Relaxed crystal structures

MgAg3Ga (P21/c), relaxed in r2SCAN:
{"group": "P2_1/c", "cell": {"a": 7.559, "b": 5.094, "c": 9.787, "beta": 113.38}, "sites": [["Mg", "4e", 0.0553, 0.1598, 0.1874], ["Ag", "4e", 0.1505, 0.6641, 0.1075], ["Ag", "4e", 0.2512, 0.1791, 0.9921], ["Ag", "4e", 0.4584, 0.1779, 0.8031], ["Ga", "4e", 0.358, 0.6761, 0.9015]]}

LaAg4Ga2 (Cmmm), relaxed in r2SCAN:
{"group": "Cmmm", "cell": {"a": 4.468, "b": 13.995, "c": 4.486}, "sites": [["La", "2a", 0, 0, 0], ["Ag", "4i", 0, 0.3155, 0], ["Ag", "4j", 0, 0.1861, 0.5], ["Ga", "4j", 0, 0.4123, 0.5]]}

LaAg4Ga2 (Cmmm), relaxed in PBEsol:
{"group": "Cmmm", "cell": {"a": 4.398, "b": 13.973, "c": 4.409}, "sites": [["La", "2a", 0, 0, 0], ["Ag", "4i", 0, 0.3153, 0], ["Ag", "4j", 0, 0.186, 0.5], ["Ga", "4j", 0, 0.4124, 0.5]]}

HoAgGa (C2/m), relaxed in r2SCAN:
{"group": "C2/m", "cell": {"a": 10.409, "b": 4.487, "c": 7.103, "beta": 131.87}, "sites": [["Ho", "4i", 0.0334, 0, 0.2901], ["Ag", "4i", 0.3269, 0, 0.2799], ["Ga", "4i", 0.3419, 0, 0.8824]]}

Ag2Au3Ga (C2/c), relaxed in r2SCAN:
{"group": "C2/c", "cell": {"a": 7.269, "b": 8.043, "c": 7.283, "beta": 102.15}, "sites": [["Ag", "8f", 0.1284, 0.2383, 0.1296], ["Au", "4e", 0, 0.9107, 0.25], ["Au", "8f", 0.2252, 0.421, 0.4926], ["Ga", "4e", 0, 0.5931, 0.25]]}

BaAg4Ga2 (Cmmm), relaxed in r2SCAN:
{"group": "Cmmm", "cell": {"a": 4.707, "b": 13.682, "c": 4.726}, "sites": [["Ba", "2a", 0, 0, 0], ["Ag", "4i", 0, 0.3105, 0], ["Ag", "4j", 0, 0.1907, 0.5], ["Ga", "4j", 0, 0.4021, 0.5]]}

Ag4Au5Ga2 (Pbam), relaxed in r2SCAN:
{"group": "Pbam", "cell": {"a": 7.434, "b": 17.48, "c": 2.907}, "sites": [["Ag", "4g", 0.0589, 0.147, 0], ["Ag", "4g", 0.2097, 0.4277, 0], ["Au", "2b", 0, 0, 0.5], ["Au", "4h", 0.1435, 0.5674, 0.5], ["Au", "4h", 0.2521, 0.7811, 0.5], ["Ga", "4g", 0.0492, 0.6881, 0]]}

LaAg6Ga2 (P4/mmm), relaxed in r2SCAN:
{"group": "P4/mmm", "cell": {"a": 4.423, "c": 8.941}, "sites": [["La", "1a", 0, 0, 0], ["Ag", "1b", 0, 0, 0.5], ["Ag", "1d", 0.5, 0.5, 0.5], ["Ag", "4i", 0, 0.5, 0.2968], ["Ga", "2h", 0.5, 0.5, 0.1377]]}

Ag5GaSn (C2/c), relaxed in r2SCAN:
{"group": "C2/c", "cell": {"a": 12.451, "b": 7.809, "c": 5.341, "beta": 98.94}, "sites": [["Ag", "4e", 0, 0.6039, 0.25], ["Ag", "8f", 0.1007, 0.0613, 0.6438], ["Ag", "8f", 0.1842, 0.4011, 0.4937], ["Ga", "4e", 0, 0.2504, 0.25], ["Sn", "4c", 0.25, 0.25, 0]]}

Li2Ag5Ga (Pbam), relaxed in r2SCAN:
{"group": "Pbam", "cell": {"a": 5.62, "b": 11.184, "c": 4.118}, "sites": [["Li", "4g", 0.2187, 0.1295, 0], ["Ag", "2b", 0, 0, 0.5], ["Ag", "4g", 0.2189, 0.3827, 0], ["Ag", "4h", 0.0414, 0.745, 0.5], ["Ga", "2d", 0, 0.5, 0.5]]}

Mg3Ag7Ga2 (I4/mmm), relaxed in r2SCAN:
{"group": "I4/mmm", "cell": {"a": 4.209, "c": 23.417}, "sites": [["Mg", "2a", 0, 0, 0], ["Mg", "4e", 0, 0, 0.1677], ["Ag", "2b", 0, 0, 0.5], ["Ag", "4d", 0, 0.5, 0.25], ["Ag", "8g", 0, 0.5, 0.0859], ["Ga", "4e", 0, 0, 0.3317]]}

Ag2ZnGa (Imm2), relaxed in r2SCAN:
{"group": "Imm2", "cell": {"a": 2.933, "b": 8.765, "c": 5.055}, "sites": [["Ag", "4d", 0, 0.2528, 0], ["Zn", "2a", 0, 0, 0.3295], ["Ga", "2b", 0, 0.5, 0.3344]]}

AgZnGa (P3m1), relaxed in r2SCAN:
{"group": "P3m1", "cell": {"a": 2.932, "c": 6.547}, "sites": [["Ag", "1a", 0, 0, 0], ["Zn", "1b", "1/3", "2/3", 0.3295], ["Ga", "1c", "2/3", "1/3", 0.656]]}
